Relaxed structures: R-3m PdCoO2(0001) on Fd-3m PrPt2(111)

4 cells of PdCoO2(0001) on 1 of PrPt2(111), with [11-20] along [10-1]; the film is strained by −2.5% and −2.5% in the plane and +1.2% along its normal. The learned potential PET-MAD placed the film on the substrate, for up to three pairs of terminations. DFT then relaxed up to 6 Å on each side of the interface, with the rest of the substrate held and the rest of the film rigid, and the same atoms of each slab alone.

The interface (8 Co, 16 O, 8 Pd, 6 Pr and 12 Pt atoms), relaxed in r2SCAN+rVV10:
50
Lattice="5.4933 0 0 -2.7467 4.7574 0 0 0 38.4" pbc="T T F"
Pt 2.746 0.033 7.594
Pt 1.397 2.371 7.59
Pt 4.099 2.37 7.59
Pr 5.491 0.003 8.662
Pt -0.001 3.169 9.783
Pr 2.743 1.587 10.267
Pt 0 1.586 11.987
Pt -1.373 3.964 11.987
Pt 1.373 3.964 11.987
Pr 2.747 1.586 13.669
Pt 5.492 0.001 14.188
Pr 0.003 3.17 14.914
Pt 1.383 0.792 16.41
Pt 4.109 0.794 16.413
Pt 2.753 3.159 16.405
Pt 2.747 1.591 18.619
Pr -0.001 3.173 18.657
Pr -2.74 4.755 18.983
O 0.001 1.622 20.749
O 1.345 3.949 20.749
O 2.748 1.588 20.772
O -1.341 3.948 20.752
Co 1.383 0.799 21.797
Co 4.113 0.799 21.796
Co 0.002 3.173 21.829
Co 2.748 3.164 21.797
O 0.001 0.002 22.775
O 2.748 0.007 22.784
O 1.38 2.377 22.784
O 4.116 2.377 22.784
Pd 0 0.002 24.789
Pd 2.747 0.004 24.795
Pd 1.375 2.379 24.795
Pd 4.118 2.38 24.795
O 2.743 0.003 26.786
O 5.49 0.003 26.786
O 1.37 2.382 26.786
O 4.117 2.382 26.786
Co -0.005 1.589 27.776
Co 2.742 1.589 27.776
Co -1.378 3.968 27.776
Co 1.369 3.968 27.776
O 1.37 0.797 28.743
O 4.117 0.797 28.743
O -0.003 3.176 28.743
O 2.743 3.176 28.743
Pd 1.383 0.809 30.83
Pd 4.13 0.809 30.83
Pd 0.01 3.188 30.83
Pd 2.757 3.188 30.83

The slab of Fd-3m PrPt2(111) alone (6 Pr and 12 Pt atoms), relaxed in r2SCAN+rVV10:
18
Lattice="5.4933 0 0 -2.7467 4.7574 0 0 0 25.6" pbc="T T F"
Pt 2.746 0.033 6.914
Pt 1.397 2.371 6.909
Pt 4.099 2.37 6.91
Pr 5.491 0.003 7.981
Pt -0.001 3.169 9.102
Pr 2.743 1.587 9.586
Pt 0 1.586 11.306
Pt -1.373 3.964 11.306
Pt 1.373 3.964 11.306
Pr 2.747 1.586 12.989
Pt 5.488 0.003 13.529
Pr -0.008 3.176 14.049
Pt 1.38 0.784 15.775
Pt 4.134 0.785 15.811
Pt 2.757 3.17 15.775
Pr 0.011 3.166 17.376
Pt 2.725 1.6 18.04
Pr 5.485 0.003 18.564

The strained slab of R-3m PdCoO2(0001) alone (8 Co, 16 O and 8 Pd atoms), relaxed in r2SCAN+rVV10:
32
Lattice="5.4933 0 0 -2.7467 4.7574 0 0 0 23.04" pbc="T T F"
O 0.007 1.582 6.522
O 2.753 1.582 6.522
O -1.367 3.961 6.522
O 1.38 3.961 6.522
Co 1.38 0.79 7.429
Co 4.126 0.79 7.429
Co 0.007 3.168 7.429
Co 2.753 3.168 7.429
O -1.367 2.375 8.451
O 1.38 2.375 8.451
O -2.74 4.754 8.451
O 0.006 4.754 8.451
Pd -1.369 2.375 10.43
Pd 1.378 2.375 10.43
Pd -2.742 4.753 10.43
Pd 0.004 4.753 10.43
O 1.376 2.374 12.434
O 4.122 2.374 12.434
O 0.002 4.752 12.434
O 2.749 4.752 12.434
Co 0.001 1.581 13.423
Co 2.748 1.581 13.423
Co -1.372 3.959 13.423
Co 1.374 3.959 13.423
O 1.376 0.789 14.39
O 4.123 0.789 14.39
O 0.003 3.168 14.39
O 2.749 3.168 14.39
Pd 1.389 0.801 16.477
Pd 4.136 0.801 16.477
Pd 0.016 3.179 16.477
Pd 2.762 3.179 16.477

The interface (8 Co, 16 O, 8 Pd, 6 Pr and 12 Pt atoms), relaxed in r2SCAN+rVV10:
50
Lattice="5.4933 0 0 -2.7467 4.7574 0 0 0 38.4" pbc="T T F"
Pr -0.001 0.01 6.877
Pt 2.753 0.015 8.394
Pt 1.394 2.377 8.397
Pt 4.121 2.371 8.389
Pr 0.001 0.004 10.159
Pt 0 3.171 10.667
Pr 2.744 1.589 11.232
Pt 0 1.586 12.923
Pt -1.373 3.964 12.923
Pt 1.373 3.964 12.923
Pr 2.751 1.585 14.579
Pt 0.002 0.001 15.146
Pr -0.005 3.176 15.859
Pt 1.383 0.801 17.319
Pt 4.111 0.801 17.32
Pt 2.746 3.164 17.318
Pt 2.743 1.594 19.474
Pr 0.011 3.175 19.61
O 0.011 1.614 21.456
O 2.758 1.591 21.482
O -1.342 3.958 21.456
O 1.364 3.958 21.456
Co 1.381 0.796 22.471
Co 4.135 0.796 22.471
Co 0.011 3.177 22.523
Co 2.758 3.181 22.472
O 0.012 0.006 23.456
O 2.758 0.017 23.472
O -1.371 2.378 23.472
O 1.394 2.378 23.472
Pd 0.01 0.006 25.462
Pd 2.757 0.009 25.468
Pd -1.366 2.383 25.468
Pd 1.386 2.383 25.468
O 0.007 0.008 27.461
O 2.754 0.008 27.461
O -1.366 2.386 27.461
O 1.381 2.386 27.461
Co 0.006 1.593 28.451
Co 2.753 1.593 28.451
Co -1.367 3.972 28.451
Co 1.38 3.972 28.451
O 1.381 0.802 29.418
O 4.128 0.802 29.418
O 0.008 3.18 29.418
O 2.754 3.18 29.418
Pd 1.394 0.813 31.505
Pd 4.141 0.813 31.505
Pd 0.021 3.192 31.505
Pd 2.768 3.192 31.505

The slab of Fd-3m PrPt2(111) alone (6 Pr and 12 Pt atoms), relaxed in r2SCAN+rVV10:
18
Lattice="5.4933 0 0 -2.7467 4.7574 0 0 0 25.92" pbc="T T F"
Pr -0.001 0.01 6.591
Pt 2.753 0.015 8.109
Pt 1.394 2.377 8.111
Pt 4.121 2.371 8.104
Pr 0.001 0.004 9.874
Pt 0 3.171 10.382
Pr 2.744 1.589 10.946
Pt 0 1.586 12.638
Pt -1.373 3.964 12.638
Pt 1.373 3.964 12.638
Pr 2.744 1.588 14.304
Pt 5.488 0.006 14.863
Pr -0.01 3.178 15.45
Pt 1.372 0.813 17.047
Pt 2.761 3.164 17.043
Pt 4.105 0.783 17.051
Pr 0.032 3.154 18.869
Pt 2.759 1.586 19.253

The interface (8 Co, 16 O, 8 Pd, 6 Pr and 12 Pt atoms), relaxed in r2SCAN+rVV10:
50
Lattice="5.4933 0 0 -2.7467 4.7574 0 0 0 38.4" pbc="T T F"
Pt 2.746 0.033 7.448
Pt 1.397 2.371 7.444
Pt 4.099 2.37 7.445
Pr 5.491 0.003 8.516
Pt -0.001 3.169 9.637
Pr 2.743 1.587 10.121
Pt 0 1.586 11.841
Pt -1.373 3.964 11.841
Pt 1.373 3.964 11.841
Pr 2.747 1.586 13.523
Pt -2.743 4.756 14.046
Pr -0.002 3.174 14.656
Pt 1.404 0.797 16.263
Pt 4.12 0.796 16.273
Pt 2.762 3.148 16.264
Pr 0.029 3.161 18.024
Pt 2.779 1.573 18.644
Pr -2.713 4.744 18.877
Pd 0.088 3.131 20.742
Pd 1.507 0.789 20.997
Pd 4.123 0.801 21.022
Pd 2.826 3.071 20.997
O 1.458 0.741 23.123
O 4.23 0.742 23.13
O 0.1 3.126 23.105
O 2.845 3.143 23.123
Co -1.266 2.341 24.101
Co 1.465 2.338 24.1
Co -2.648 4.713 24.112
Co 0.097 4.702 24.1
O 0.099 1.543 25.099
O 2.846 1.54 25.094
O -1.273 3.919 25.1
O 1.47 3.919 25.099
Pd 0.101 1.542 27.093
Pd 2.848 1.542 27.093
Pd -1.272 3.921 27.093
Pd 1.475 3.921 27.093
O 0.101 1.546 29.055
O 2.848 1.546 29.055
O -1.272 3.925 29.055
O 1.475 3.925 29.055
Co 1.474 0.754 30.073
Co 4.221 0.754 30.073
Co 0.101 3.133 30.073
Co 2.847 3.133 30.073
O -1.272 2.341 30.969
O 1.474 2.341 30.969
O -2.646 4.719 30.969
O 0.101 4.719 30.969

The strained slab of R-3m PdCoO2(0001) alone (8 Co, 16 O and 8 Pd atoms), relaxed in r2SCAN+rVV10:
32
Lattice="5.4933 0 0 -2.7467 4.7574 0 0 0 23.04" pbc="T T F"
Pd 1.528 0.726 6.54
Pd 4.275 0.726 6.54
Pd 0.155 3.105 6.54
Pd 2.901 3.105 6.54
O 1.521 0.722 8.614
O 4.269 0.721 8.614
O 0.149 3.1 8.615
O 2.894 3.101 8.614
Co -1.226 2.307 9.6
Co 1.522 2.307 9.601
Co -2.598 4.686 9.602
Co 0.148 4.686 9.6
O 0.148 1.515 10.595
O 2.896 1.514 10.595
O -1.224 3.892 10.595
O 1.521 3.893 10.595
Pd 0.148 1.517 12.599
Pd 2.894 1.517 12.599
Pd -1.226 3.896 12.599
Pd 1.521 3.896 12.599
O 0.148 1.521 14.562
O 2.894 1.521 14.562
O -1.226 3.9 14.562
O 1.521 3.9 14.562
Co 1.52 0.729 15.579
Co 4.267 0.729 15.579
Co 0.147 3.108 15.579
Co 2.893 3.108 15.579
O -1.226 2.315 16.476
O 1.521 2.315 16.476
O -2.599 4.694 16.476
O 0.147 4.694 16.476
